Computed properties of Ta2NbO6 (P42/mnm)

The starting structure is a guess, made by putting other elements into another crystal's structure, and relaxing or resizing it with learned potentials.

How was it computed?
Our DFT code relaxed the cell in r2SCAN, with our DFT code's soft PAW datasets, plane waves to 500 eV, Gaussian smearing of 0.1 eV. That geometry also served for the hybrid HSE06 (our DFT code). A copy was also relaxed with PBEsol (our DFT code) and the machine-learned potential MACE-MPA-0.

Computing times, on virtual CPUs of a shared AMD EPYC server
Method | k-points | One run
r2SCAN (our DFT code) | 7×7×4 | 78 s on 1 CPU
r2SCAN (VASP) | 7×7×4 | not given
PBEsol (our DFT code) | 7×7×4 | 48 s on 1 CPU
OFR2 (VASP) | 7×7×4 | not given
r2SCAN+D3(BJ) (our DFT code) | 7×7×4 | 47 s on 1 CPU
SCAN+rVV10 (VASP) | 7×7×4 | not given
HSE06 (our DFT code) | 7×7×4 | 51 s on 8 CPUs
MACE-MPA-0 | n/a | under 1 s on 1 CPU
PBEsol+DMFT (w2dynamics) | 8×8×4 | not given
One run is the wall time to compute the 18-atom cell from scratch, at fixed geometry with those k-points, plus any analysis of its bands, orbitals and charges, which differs between methods. DMFT's k-points and times are for primitive cells, which can have fewer atoms, and one run covers its bands and all the iterations of its loop.

HSE06 tends to make a metal's bands too wide and its moments too large, so a GGA is often nearer to measurement. The density of states is a broadened average over interpolated bands, and can be 20% or more from the value at the Fermi level itself.

Where are the atoms?
{"space_group": "P42/mnm (No. 136)", "abc_angstrom": [4.945, 4.945, 8.693], "angles": [90, 90, 90], "sites": [["O", "4f", 0.3043, 0.3043, 0], ["O", "8j", 0.2834, 0.2834, 0.3303], ["Nb", "2a", 0, 0, 0], ["Ta", "4e", 0, 0, 0.3203]]}

What is known of its stability?
At 0 K, PBEsol finds no imaginary vibration at the zone centre, though MACE-MPA-0 finds it unstable, with imaginary vibration in a supercell of 72 atoms (down to 94i cm⁻¹).

What does the calculation predict?
Property | r2SCAN | HSE06 | PBEsol | MACE-MPA-0
Formation energy (eV/atom) | −2.826 | n/a | −2.663 | −2.725
Volume per atom (Å³) | 11.81 | n/a | 11.70 | 12.14
Bulk modulus (GPa) | n/a | n/a | 256 | 224
Density of states within 0.4 eV of E_F (states/eV per atom) | 0.28 | 0.22 | 0.31 | n/a
Shear modulus (GPa) | n/a | n/a | 109 | 76
Highest phonon at Γ (cm⁻¹) | n/a | n/a | 785 | 685

It has no band gap in r2SCAN, and the states at the Fermi level are mainly Nb d and Ta d. It has none in HSE06 either. Dynamical mean-field theory (PBEsol+DMFT in w2dynamics; U = 3.1 eV and J = 0.48 eV on Nb d; a static U of 8 eV on O p) describes the paramagnet at 600 K. Such results depend on U and J, and some true Mott insulators stay metals. The paramagnet is a metal whose quasiparticles are damped, so its mass enhancement is rough. It has a mass enhancement of 1.5 and no large unscreened d moment.